Relaxed structures from a DFT study of an N dangling bond (backed by three Ga) near the interface of Al2O3 on GaN(0001)

They can include metastable forms and reference structures, such as a clean host or a free molecule. Learned potentials proposed many of the starting structures, and made any amorphous part.

A reaction's end (Al52Ga75H5N75O79, charge +1), relaxed in r2SCAN:
286
Lattice="11.4785 0 0 -0.4415 11.47 0 -0.3313 -0.3754 23.6772" pbc="T T T"
N 2.559 3.999 0.047
N 10.971 4.783 0.015
N 7.876 5.502 0.038
N 0.803 10.1 0.044
N 8.748 2.458 0.115
N 6.972 8.558 0.15
N 6.55 0.175 0.23
N 0.35 1.682 0.166
N 4.761 6.275 0.185
N 1.698 7.071 0.24
N 3.91 9.372 0.181
N 10.058 7.841 0.29
N 9.163 10.895 0.289
Ga 5.178 1.485 0.682
Ga 2.18 2.193 0.704
Ga 10.48 3.028 0.744
Ga 7.373 3.747 0.69
Ga 4.332 4.477 0.764
Ga 1.227 5.244 0.755
Ga 9.607 5.999 0.774
Ga 6.574 6.757 0.784
Ga 3.489 7.581 0.827
Ga 0.354 8.359 0.836
Ga 5.676 9.831 0.828
Ga 2.555 10.629 0.755
Ga 10.969 11.325 0.83
Ga 8.307 0.733 0.863
Ga 8.692 9.084 0.892
N 5.191 1.447 2.662
N 2.116 2.205 2.66
N 10.513 2.977 2.694
N 7.403 3.733 2.675
N 4.315 4.492 2.714
N 1.233 5.263 2.705
N 9.626 6.013 2.729
N 6.54 6.791 2.735
N 2.547 10.627 2.71
N 8.293 0.695 2.782
N 3.444 7.568 2.757
N 0.361 8.333 2.765
N 8.728 9.092 2.809
N 5.654 9.858 2.761
N 10.958 11.375 2.754
Ga 3.438 0.94 3.346
Ga 5.648 3.218 3.339
Ga 6.512 0.187 3.374
Ga 0.357 1.703 3.357
Ga 8.736 2.489 3.369
Ga 2.551 3.983 3.352
Ga 10.953 4.752 3.375
Ga 7.854 5.503 3.359
Ga 4.771 6.278 3.362
Ga 1.677 7.041 3.385
Ga 10.065 7.801 3.386
Ga 6.961 8.573 3.413
Ga 3.876 9.361 3.379
Ga 0.804 10.111 3.41
Ga 9.179 10.884 3.41
N 6.517 0.183 5.32
N 3.424 0.937 5.301
N 0.346 1.694 5.31
N 8.741 2.471 5.322
N 5.645 3.224 5.294
N 2.54 3.984 5.309
N 10.944 4.749 5.327
N 7.851 5.517 5.309
N 4.761 6.29 5.311
N 1.665 7.04 5.332
N 10.062 7.806 5.335
N 3.868 9.358 5.326
N 0.785 10.104 5.347
N 6.965 8.589 5.352
N 9.182 10.881 5.351
Ga 4.316 4.5 5.924
Ga 11.389 -0.086 5.99
Ga 8.286 0.682 5.968
Ga 5.186 1.448 5.952
Ga 2.103 2.202 5.969
Ga 10.508 2.965 5.974
Ga 7.407 3.738 5.954
Ga 1.224 5.26 5.982
Ga 9.613 6.023 5.963
Ga 6.532 6.795 5.953
Ga 3.432 7.566 5.951
Ga 0.344 8.318 5.986
Ga 8.746 9.089 5.978
Ga 5.634 9.872 5.969
Ga 2.544 10.628 5.976
N -0.082 -0.1 7.942
N 8.283 0.668 7.922
N 5.169 1.451 7.898
N 2.09 2.197 7.929
N 10.509 2.953 7.932
N 7.404 3.738 7.905
N 4.311 4.511 7.867
N 9.602 6.019 7.913
N 6.537 6.814 7.897
N 3.423 7.573 7.899
N 0.342 8.311 7.94
N 8.76 9.089 7.926
N 5.627 9.885 7.917
N 2.527 10.625 7.923
N 1.211 5.26 7.951
Ga 8.729 2.452 8.541
Ga 5.625 3.232 8.511
Ga 2.567 3.98 8.527
Ga 4.764 6.3 8.488
Ga 6.973 8.617 8.52
Ga 3.857 9.363 8.543
Ga 6.501 0.208 8.571
Ga 3.418 0.926 8.576
Ga 0.335 1.665 8.611
Ga 10.899 4.747 8.572
Ga 7.837 5.527 8.557
Ga 1.673 7.056 8.57
Ga 10.059 7.787 8.583
Ga 0.783 10.083 8.612
Ga 9.187 10.878 8.581
N 5.612 3.249 10.446
N 4.773 6.322 10.414
N 6.463 0.265 10.529
N 3.386 0.916 10.533
N 8.726 2.454 10.479
N 2.593 3.976 10.484
N 10.868 4.743 10.549
N 7.804 5.53 10.521
N 10.058 7.753 10.538
N 6.981 8.668 10.455
N 3.844 9.377 10.486
N 9.206 10.887 10.53
N 0.321 1.63 10.6
N 1.692 7.031 10.556
N 0.79 10.021 10.581
Ga 7.378 3.717 11.048
Ga 1.218 5.215 10.985
Ga 2.098 2.207 11.141
Ga 10.463 2.927 11.129
Ga 4.361 4.562 11.068
Ga 6.504 6.869 11.071
Ga 3.483 7.589 11.086
Ga 8.766 9.111 11.097
Ga 5.623 9.926 11.062
Ga 8.269 0.672 11.182
Ga 5.103 1.533 11.193
Ga 0.329 8.236 11.243
Ga 2.525 10.607 11.214
Ga 9.527 6.019 11.265
Ga -0.521 11.273 11.302
H 8.316 0.618 12.715
O 1.124 5.02 12.82
O 6.581 7.376 12.842
O 7.29 3.344 12.873
O 4.766 4.793 12.918
O 3.883 7.521 12.893
O 9.072 8.969 12.932
O 5.341 9.994 12.883
O 4.644 2.022 12.984
O 1.816 2.407 12.968
O 10.395 3 13.076
O 9.027 6.133 13.128
O 0.218 7.855 13.149
O -0.253 10.72 13.11
O 2.556 10.829 13.109
Al 0.548 3.555 13.733
Al 8.141 7.673 13.665
Al 5.597 3.344 13.759
Al 5.307 8.38 13.806
Al 8.723 2.902 13.877
Al 4.031 6.079 13.911
Al 0.851 6.384 13.904
Al 4.165 10.86 13.947
Al 10.567 9.206 14.073
Al 1.126 11.117 14.332
Al 2.954 2.356 14.355
O 8.634 1.328 14.745
O -0.282 5.279 14.809
O 2.434 6.196 14.75
Al 9.344 5.734 14.893
O 6.963 8.611 14.862
O 5.502 0.496 14.986
O 4.129 3.588 15.019
O 4.271 9.412 14.984
O 5.071 6.848 15.084
O 9.615 7.619 15.12
O 0.418 0.752 15.225
O 3.031 0.757 15.234
O 6.648 2.984 15.226
O 8.958 4.028 15.169
O 0.692 9.58 15.235
O 9.437 10.261 15.238
O 1.423 3.117 15.253
Al 10.134 0.522 15.372
Al 6.999 1.178 15.565
O 7.535 5.953 15.686
Al 7.958 9.633 15.942
Al 6.492 7.321 16.139
Al 7.444 4.236 16.277
Al 4.46 0.874 16.496
Al 0.637 2.056 16.537
Al 2.47 6.54 16.48
O 7.204 11.078 16.531
Al -0.1 5.21 16.581
Al 4.289 3.955 16.74
Al 4.097 9.188 16.675
O 10.305 1.601 16.774
O 0.751 6.716 16.797
O 2.643 8.238 16.871
Al 0.936 8.942 16.866
O 9.768 5.805 16.99
Al 9.574 7.587 17.045
O 7.949 8.283 17.113
O 6.119 1.455 17.191
O 3.768 2.378 17.375
O 0.174 3.712 17.399
O 5.883 4.528 17.362
O 3.153 5.212 17.433
O 5.335 8.07 17.367
O 10.711 8.885 17.455
O 3.986 10.781 17.463
O 8.473 3.829 17.78
Al 7.068 0.324 18.041
Al 9.404 2.402 18.018
O 1.303 1.577 18.239
O 1.51 9.869 18.444
O 8.434 1.111 18.736
Al 9.107 5.309 18.743
O 9.709 7.088 19.035
Al 3.453 2.37 19.122
Al 0.432 3.215 19.09
Al 5.066 7.69 19.076
Al 10.306 9.371 19.111
Al 1.522 0.023 19.182
Al 5.918 4.667 19.178
O 5.888 10.768 19.255
O -0.637 11.074 19.298
O 10.471 2.226 19.446
Al 2.91 5.363 19.377
O 4.641 6.013 19.411
O 1.655 6.664 19.433
O 3.729 8.82 19.427
O 8.695 10.113 19.378
Al 4.071 10.652 19.356
O 3.353 0.605 19.548
O 2.172 3.674 19.522
O 10.804 4.821 19.641
Al 1.92 8.482 19.635
Al 9.825 0.496 19.676
O 4.909 3.282 19.717
O 7.547 5.202 19.723
Al -0.182 6.654 19.835
O 6.499 8.089 19.949
Al 7.117 9.68 19.867
O 0.093 8.511 20.068
O 1.562 -0.244 21.144
O 3.031 5.197 21.323
O 3.961 10.634 21.308
O 9.349 0.643 21.417
O 6.747 2.028 21.355
O 3.469 2.265 21.501
O 0.543 3.352 21.481
O 2.026 8.676 21.459
Al 5.314 2.945 21.609
O 8.932 3.846 21.56
O 5.807 4.789 21.569
O 10.823 6.355 21.574
O 7.246 9.769 21.636
Al 3.163 0.443 21.704
Al 10.569 4.554 21.734
Al 7.597 5.149 21.671
O 8.039 6.932 21.728
O 4.829 7.656 21.741
Al 2.357 3.644 21.843
O 10.039 9.286 21.75
Al 0.471 9.613 21.782
Al 8.35 2.127 21.917
Al 6.639 8.077 21.897
Al 4.487 5.919 22.013
Al 3.657 9.01 22.006
H 0.297 2.628 22.082
Al 9.642 7.548 22.147
Al 8.767 10.486 22.152
H -0.03 1.095 22.844
H 6.26 -0.223 22.886
H 1.366 6.742 22.898
N 3.107 0.516 23.649
N 5.278 2.87 23.651

A reaction's end (Al52Ga75H5N75O79, charge +1), relaxed in r2SCAN:
286
Lattice="11.4785 0 0 -0.4415 11.47 0 -0.3313 -0.3754 23.6772" pbc="T T T"
N 3.439 0.889 0.007
N 7.881 5.492 0.045
N 8.763 2.453 0.127
N 2.545 3.988 0.053
N 10.972 4.768 0.143
N 6.977 8.563 0.141
N 0.806 10.025 0.124
N 6.556 0.174 0.235
N 0.349 1.671 0.226
N 4.759 6.271 0.163
N 3.922 9.371 0.188
N 1.697 7.043 0.267
N 10.05 7.814 0.32
N 9.172 10.889 0.288
Ga 5.18 1.48 0.696
Ga 2.164 2.193 0.728
Ga 7.375 3.735 0.689
Ga 4.322 4.473 0.749
Ga 10.492 2.996 0.804
Ga 1.246 5.223 0.814
Ga 9.588 5.986 0.83
Ga 6.571 6.755 0.772
Ga 3.493 7.574 0.825
Ga 5.686 9.829 0.837
Ga 2.559 10.613 0.782
Ga 10.98 11.317 0.833
Ga 8.316 0.728 0.866
Ga 0.343 8.308 0.897
Ga 8.694 9.082 0.898
N 5.19 1.442 2.67
N 2.116 2.2 2.685
N 10.504 2.966 2.743
N 7.396 3.725 2.676
N 4.31 4.488 2.705
N 1.235 5.253 2.749
N 6.535 6.786 2.728
N 2.546 10.618 2.729
N 8.292 0.689 2.786
N 9.614 6.005 2.77
N 3.44 7.561 2.757
N 0.354 8.31 2.81
N 8.725 9.087 2.816
N 5.652 9.854 2.766
N 10.957 11.366 2.763
Ga 5.641 3.216 3.342
Ga 6.511 0.183 3.379
Ga 3.437 0.934 3.357
Ga 0.356 1.691 3.378
Ga 8.725 2.481 3.386
Ga 2.555 3.972 3.375
Ga 10.947 4.744 3.404
Ga 7.838 5.495 3.372
Ga 4.767 6.271 3.361
Ga 1.682 7.03 3.414
Ga 10.051 7.794 3.414
Ga 6.957 8.565 3.416
Ga 3.876 9.351 3.387
Ga 0.798 10.101 3.421
Ga 9.178 10.879 3.416
N 6.509 0.179 5.321
N 3.418 0.932 5.308
N 0.339 1.689 5.327
N 8.726 2.468 5.335
N 5.635 3.223 5.296
N 2.535 3.979 5.327
N 7.836 5.512 5.32
N 4.753 6.286 5.311
N 3.862 9.35 5.33
N 10.935 4.746 5.35
N 1.661 7.034 5.353
N 10.049 7.802 5.355
N 6.956 8.584 5.354
N 0.777 10.098 5.355
N 9.172 10.877 5.356
Ga 4.31 4.498 5.934
Ga 11.381 -0.092 5.995
Ga 8.276 0.679 5.973
Ga 5.18 1.447 5.954
Ga 2.096 2.196 5.98
Ga 10.496 2.959 5.984
Ga 7.393 3.736 5.966
Ga 1.216 5.255 5.996
Ga 9.597 6.018 5.976
Ga 6.519 6.793 5.962
Ga 3.427 7.561 5.962
Ga 0.335 8.312 5.993
Ga 8.732 9.087 5.987
Ga 5.627 9.868 5.97
Ga 2.538 10.623 5.976
N -0.095 -0.103 7.942
N 8.27 0.669 7.921
N 5.16 1.454 7.896
N 2.079 2.195 7.937
N 10.492 2.951 7.94
N 7.389 3.74 7.916
N 4.3 4.512 7.875
N 9.583 6.019 7.922
N 6.519 6.816 7.906
N 3.411 7.57 7.907
N 0.328 8.306 7.941
N 8.741 9.088 7.931
N 5.615 9.886 7.913
N 2.517 10.623 7.918
N 1.196 5.258 7.961
Ga 8.712 2.45 8.546
Ga 5.61 3.232 8.52
Ga 2.554 3.981 8.53
Ga 4.749 6.299 8.502
Ga 6.954 8.62 8.527
Ga 3.847 9.362 8.541
Ga 6.489 0.207 8.567
Ga 3.411 0.922 8.569
Ga 0.32 1.663 8.608
Ga 10.88 4.747 8.574
Ga 7.819 5.531 8.568
Ga 1.659 7.055 8.576
Ga 10.044 7.787 8.586
Ga 0.773 10.079 8.602
Ga 9.172 10.878 8.575
N 4.75 6.322 10.428
N 6.449 0.27 10.517
N 3.381 0.913 10.521
N 8.702 2.455 10.485
N 5.592 3.253 10.456
N 2.575 3.98 10.485
N 10.841 4.748 10.547
N 7.78 5.541 10.532
N 10.039 7.759 10.537
N 6.952 8.677 10.46
N 3.83 9.379 10.477
N 9.185 10.889 10.515
N 0.301 1.63 10.596
N 1.673 7.03 10.56
N 0.778 10.018 10.557
Ga 7.359 3.724 11.05
Ga 1.193 5.216 10.979
Ga 2.088 2.199 11.108
Ga 10.439 2.93 11.121
Ga 4.339 4.562 11.08
Ga 6.478 6.883 11.08
Ga 3.461 7.599 11.085
Ga 8.743 9.117 11.085
Ga 5.597 9.944 11.076
Ga 8.251 0.667 11.181
Ga 5.095 1.528 11.189
Ga 0.311 8.242 11.244
Ga 2.508 10.604 11.198
Ga 9.506 6.031 11.272
Ga -0.54 11.261 11.273
H 8.285 0.572 12.708
O 1.064 4.998 12.811
O 1.845 2.392 12.933
O 7.272 3.372 12.876
O 4.735 4.787 12.942
O 6.519 7.41 12.85
O 3.853 7.565 12.894
O 9.024 8.974 12.916
O 5.276 10.073 12.886
O 4.656 1.994 12.995
O -0.281 10.644 13.05
O 10.378 3.017 13.067
O 8.985 6.162 13.135
O 0.187 7.828 13.136
O 2.506 10.827 13.076
Al 0.565 3.493 13.67
Al 8.083 7.699 13.656
Al 5.594 3.338 13.778
Al 5.253 8.467 13.805
Al 8.705 2.958 13.886
Al 4.035 6.12 13.893
Al 0.831 6.363 13.895
Al 4.091 10.981 13.981
Al 10.526 9.189 14.051
Al 2.973 2.338 14.33
Al 1.073 11.088 14.268
O 8.609 1.36 14.69
O 2.427 6.165 14.713
O -0.307 5.365 14.867
Al 9.345 5.79 14.893
O 6.928 8.661 14.857
O 5.54 0.531 15.029
O 0.369 0.835 14.993
O 4.251 9.497 14.991
O 4.154 3.524 15.052
O 5.033 6.895 15.098
O 9.586 7.679 15.108
O 3.099 0.715 15.158
O 6.675 3.025 15.237
O 1.439 3.163 15.196
O 8.962 4.086 15.176
O 0.653 9.565 15.214
O 9.413 10.294 15.193
Al 10.117 0.556 15.267
Al 7.025 1.224 15.593
O 7.521 6.003 15.715
Al 7.931 9.703 15.918
Al 6.465 7.371 16.133
Al 7.456 4.272 16.298
Al 0.602 2.097 16.396
Al 2.521 6.515 16.434
Al 4.489 0.902 16.52
Al -0.122 5.25 16.64
O 7.249 11.151 16.564
O 10.298 1.634 16.663
Al 4.092 9.224 16.673
Al 4.313 3.925 16.767
O 0.787 6.762 16.802
O 2.694 8.206 16.779
Al 0.928 8.772 16.789
O 9.753 5.927 17.024
Al 9.539 7.695 17.007
O 7.924 8.373 17.111
O 6.161 1.502 17.226
O 3.827 2.359 17.447
O 0.16 3.712 17.433
O 5.901 4.524 17.39
O 3.187 5.213 17.415
O 5.338 8.117 17.377
O 10.716 8.937 17.449
O 3.966 10.811 17.505
O 1.442 1.256 17.641
O 8.524 3.871 17.775
Al 9.546 2.478 17.973
Al 7.152 0.419 18.085
O 1.523 9.69 18.351
Al 1.602 -0.083 18.615
O 8.556 1.186 18.739
Al 9.074 5.406 18.712
O 9.694 7.292 19.101
Al 5.087 7.707 19.079
Al 3.467 2.351 19.194
Al 5.932 4.669 19.202
Al 10.322 9.275 19.157
Al 0.346 3.537 19.308
O 5.931 10.828 19.267
O 10.653 2.214 19.375
O 2.186 3.636 19.37
O 10.726 5 19.427
Al 2.929 5.336 19.356
O 4.658 6.025 19.412
O 8.795 10.194 19.399
Al 4.091 10.668 19.381
O -0.429 11.08 19.444
O 1.658 6.639 19.451
O 3.748 8.839 19.451
O 3.158 0.525 19.556
Al 9.949 0.538 19.669
O 7.559 5.237 19.722
Al 1.949 8.44 19.654
O 4.939 3.262 19.755
Al 7.183 9.72 19.838
Al -0.205 6.681 19.87
O 6.529 8.137 19.929
O 0.148 8.51 20.145
H 0.837 -0.032 20.782
O 0.541 3.64 21.279
O 3.068 5.138 21.284
O 3.932 10.677 21.314
O 9.423 0.66 21.411
O 6.789 2.057 21.372
O 3.393 2.254 21.439
O 1.422 -0.267 21.547
O 2.065 8.671 21.483
Al 5.336 2.958 21.62
O 8.99 3.859 21.579
O 5.837 4.796 21.561
O 10.796 6.31 21.596
O 7.285 9.788 21.616
Al 7.628 5.143 21.674
O 8.024 6.93 21.736
O 4.848 7.663 21.725
Al 3.126 0.466 21.76
Al 2.236 3.65 21.839
O 10.045 9.239 21.788
Al 8.401 2.135 21.925
Al 10.629 4.507 21.949
Al 6.654 8.099 21.88
Al 0.463 9.448 21.904
Al 4.494 5.911 21.983
Al 3.69 9.024 22.017
Al 8.803 10.498 22.149
Al 9.622 7.506 22.18
H 6.271 -0.217 22.892
H -0.014 1.273 22.884
H 1.347 6.691 22.925
N 5.27 2.862 23.639

A reaction's end (Al52Ga75H5N75O79, charge +1), relaxed in HSE06:
286
Lattice="11.4785 0 0 -0.4415 11.47 0 -0.3313 -0.3754 23.6772" pbc="T T T"
N 2.563 3.999 0.048
N 10.972 4.783 0.02
N 7.877 5.504 0.041
N 0.804 10.101 0.047
N 8.75 2.458 0.12
N 6.551 0.175 0.234
N 0.352 1.686 0.168
N 4.761 6.277 0.185
N 1.698 7.071 0.244
N 6.972 8.56 0.15
N 3.91 9.372 0.178
N 10.059 7.842 0.288
N 9.166 10.896 0.286
Ga 5.179 1.486 0.683
Ga 2.182 2.194 0.706
Ga 10.481 3.029 0.749
Ga 7.374 3.749 0.689
Ga 4.333 4.48 0.764
Ga 1.229 5.245 0.756
Ga 9.608 6 0.773
Ga 6.574 6.758 0.782
Ga 3.489 7.583 0.827
Ga 0.354 8.36 0.836
Ga 5.675 9.832 0.827
Ga 2.556 10.629 0.753
Ga 10.97 11.328 0.828
Ga 8.308 0.732 0.863
Ga 8.694 9.085 0.888
N 5.192 1.448 2.663
N 2.118 2.206 2.661
N 10.514 2.979 2.697
N 7.404 3.734 2.675
N 4.316 4.494 2.713
N 1.235 5.264 2.706
N 9.627 6.015 2.728
N 6.541 6.792 2.733
N 2.548 10.628 2.709
N 8.295 0.696 2.782
N 3.445 7.569 2.757
N 0.362 8.335 2.765
N 8.729 9.094 2.806
N 5.654 9.859 2.76
N 10.959 11.377 2.753
Ga 3.439 0.941 3.345
Ga 5.648 3.22 3.338
Ga 6.513 0.188 3.373
Ga 0.359 1.704 3.357
Ga 8.737 2.49 3.368
Ga 2.552 3.984 3.352
Ga 10.954 4.755 3.374
Ga 7.855 5.505 3.357
Ga 4.772 6.28 3.36
Ga 1.678 7.043 3.384
Ga 10.065 7.803 3.384
Ga 6.962 8.574 3.41
Ga 3.877 9.362 3.378
Ga 0.805 10.113 3.408
Ga 9.181 10.885 3.408
N 6.518 0.184 5.318
N 3.426 0.939 5.3
N 0.348 1.696 5.31
N 8.742 2.473 5.321
N 5.645 3.226 5.292
N 2.541 3.986 5.308
N 10.946 4.751 5.326
N 7.852 5.519 5.307
N 4.762 6.292 5.309
N 1.666 7.042 5.331
N 10.064 7.808 5.333
N 6.967 8.591 5.349
N 3.869 9.359 5.325
N 0.786 10.106 5.345
N 9.183 10.883 5.349
Ga 5.188 1.45 5.95
Ga 4.317 4.502 5.922
Ga 3.433 7.568 5.949
Ga 11.391 -0.084 5.988
Ga 8.288 0.684 5.965
Ga 2.105 2.204 5.968
Ga 10.509 2.967 5.971
Ga 7.408 3.741 5.95
Ga 1.225 5.262 5.98
Ga 9.614 6.025 5.961
Ga 6.533 6.797 5.95
Ga 0.346 8.32 5.983
Ga 8.746 9.091 5.975
Ga 5.636 9.873 5.966
Ga 2.546 10.63 5.974
N -0.081 -0.098 7.941
N 8.285 0.671 7.919
N 5.171 1.453 7.895
N 2.092 2.199 7.928
N 10.511 2.955 7.929
N 7.405 3.741 7.9
N 4.312 4.513 7.865
N 1.212 5.262 7.949
N 9.603 6.021 7.91
N 6.538 6.816 7.894
N 3.424 7.575 7.898
N 0.343 8.313 7.937
N 8.76 9.091 7.923
N 5.629 9.887 7.913
N 2.528 10.627 7.921
Ga 8.731 2.457 8.533
Ga 5.626 3.235 8.506
Ga 2.567 3.982 8.525
Ga 4.765 6.301 8.486
Ga 6.974 8.618 8.516
Ga 3.859 9.365 8.539
Ga 6.503 0.209 8.566
Ga 3.419 0.928 8.573
Ga 0.337 1.668 8.609
Ga 10.9 4.75 8.568
Ga 7.838 5.529 8.553
Ga 1.674 7.058 8.567
Ga 10.061 7.789 8.579
Ga 0.785 10.085 8.609
Ga 9.189 10.88 8.576
N 5.613 3.253 10.44
N 4.776 6.322 10.412
N 6.466 0.264 10.524
N 3.387 0.919 10.53
N 8.728 2.462 10.469
N 2.593 3.98 10.482
N 10.869 4.746 10.545
N 7.804 5.533 10.517
N 10.06 7.755 10.533
N 6.982 8.671 10.45
N 3.845 9.38 10.482
N 9.208 10.888 10.526
N 0.323 1.633 10.598
N 1.694 7.032 10.553
N 0.793 10.022 10.578
Ga 7.378 3.719 11.044
Ga 1.218 5.218 10.983
Ga 2.101 2.212 11.14
Ga 10.463 2.931 11.125
Ga 4.362 4.562 11.068
Ga 6.507 6.874 11.066
Ga 3.486 7.59 11.08
Ga 8.768 9.112 11.091
Ga 5.623 9.927 11.06
Ga 8.273 0.68 11.166
Ga 5.108 1.535 11.184
Ga 0.331 8.237 11.239
Ga 2.527 10.611 11.211
Ga 9.527 6.022 11.259
Ga -0.518 11.273 11.294
H 8.331 0.651 12.705
O 1.115 5.023 12.818
O 6.585 7.383 12.836
O 7.287 3.347 12.868
O 4.752 4.785 12.925
O 3.888 7.52 12.885
O 9.076 8.967 12.927
O 5.335 9.992 12.88
O 4.662 2.011 12.972
O 1.823 2.419 12.969
O 10.393 3.002 13.07
O 9.027 6.139 13.125
O 0.221 7.853 13.146
O -0.248 10.716 13.103
O 2.555 10.831 13.11
Al 0.544 3.556 13.726
Al 8.144 7.675 13.661
Al 5.591 3.332 13.756
Al 5.309 8.38 13.802
Al 8.715 2.9 13.873
Al 4.034 6.085 13.906
Al 0.849 6.383 13.905
Al 4.162 10.857 13.946
Al 10.569 9.207 14.066
Al 1.121 11.111 14.329
Al 2.937 2.355 14.372
O 8.633 1.326 14.74
O 2.436 6.195 14.746
O -0.286 5.279 14.805
Al 9.338 5.737 14.89
O 6.967 8.61 14.857
O 5.497 0.491 14.986
O 4.129 3.565 15.028
O 4.273 9.41 14.983
O 5.075 6.855 15.075
O 9.608 7.618 15.119
O 0.413 0.748 15.219
O 3.025 0.757 15.239
O 6.651 2.98 15.22
O 8.951 4.032 15.159
O 0.686 9.578 15.236
O 9.44 10.26 15.229
O 1.407 3.112 15.25
Al 10.131 0.519 15.366
Al 6.997 1.173 15.559
O 7.53 5.952 15.693
Al 7.967 9.626 15.933
Al 6.493 7.325 16.132
Al 7.446 4.234 16.274
Al 4.462 0.868 16.495
Al 0.629 2.048 16.533
Al 2.467 6.53 16.479
O 7.213 11.073 16.519
Al -0.107 5.202 16.574
Al 4.295 3.942 16.747
Al 4.094 9.18 16.672
O 10.304 1.593 16.767
O 0.753 6.7 16.794
O 2.636 8.231 16.865
Al 0.932 8.937 16.863
O 9.764 5.798 16.981
Al 9.569 7.577 17.046
O 7.948 8.283 17.108
O 6.124 1.441 17.183
O 3.777 2.369 17.389
O 0.165 3.704 17.393
O 5.886 4.514 17.366
O 3.159 5.205 17.433
O 5.332 8.063 17.365
O 10.71 8.874 17.456
O 3.985 10.773 17.462
O 8.479 3.822 17.776
Al 7.075 0.311 18.029
Al 9.409 2.395 18.012
O 1.296 1.574 18.236
O 1.501 9.862 18.444
O 8.44 1.101 18.726
Al 9.11 5.295 18.742
O 9.71 7.066 19.024
Al 3.459 2.368 19.134
Al 0.434 3.203 19.076
Al 5.063 7.69 19.076
Al 10.318 9.377 19.108
Al 1.524 0.02 19.183
Al 5.919 4.666 19.18
O 5.891 10.761 19.247
O -0.636 11.076 19.301
O 10.471 2.221 19.442
Al 2.913 5.358 19.378
O 4.643 6.013 19.408
O 1.654 6.659 19.435
O 3.724 8.818 19.425
O 8.704 10.107 19.388
Al 4.071 10.646 19.351
O 3.349 0.6 19.546
O 2.169 3.666 19.526
O 10.807 4.811 19.642
Al 1.914 8.477 19.635
Al 9.824 0.495 19.677
O 4.908 3.287 19.725
O 7.55 5.19 19.724
Al -0.186 6.644 19.829
Al 7.12 9.679 19.868
O 6.492 8.094 19.952
O 0.088 8.501 20.065
O 1.565 -0.25 21.142
O 3.04 5.19 21.32
O 3.958 10.63 21.302
O 9.343 0.642 21.416
O 6.751 2.042 21.364
O 3.47 2.261 21.497
O 0.546 3.358 21.504
O 2.021 8.674 21.456
Al 5.317 2.952 21.616
O 8.935 3.846 21.569
O 5.811 4.793 21.572
O 10.815 6.35 21.568
O 7.251 9.765 21.636
Al 3.162 0.438 21.702
Al 10.571 4.553 21.735
Al 7.599 5.147 21.673
O 8.037 6.932 21.728
O 4.827 7.656 21.742
Al 2.362 3.642 21.842
O 10.046 9.284 21.755
Al 0.474 9.614 21.785
Al 8.351 2.13 21.925
Al 6.639 8.077 21.898
Al 4.49 5.918 22.013
Al 3.653 9.009 22.001
H 0.311 2.666 22.141
Al 9.642 7.547 22.145
Al 8.771 10.483 22.148
H -0.031 1.105 22.847
H 6.262 -0.224 22.892
H 1.364 6.742 22.904
N 3.108 0.517 23.65
N 5.278 2.872 23.656
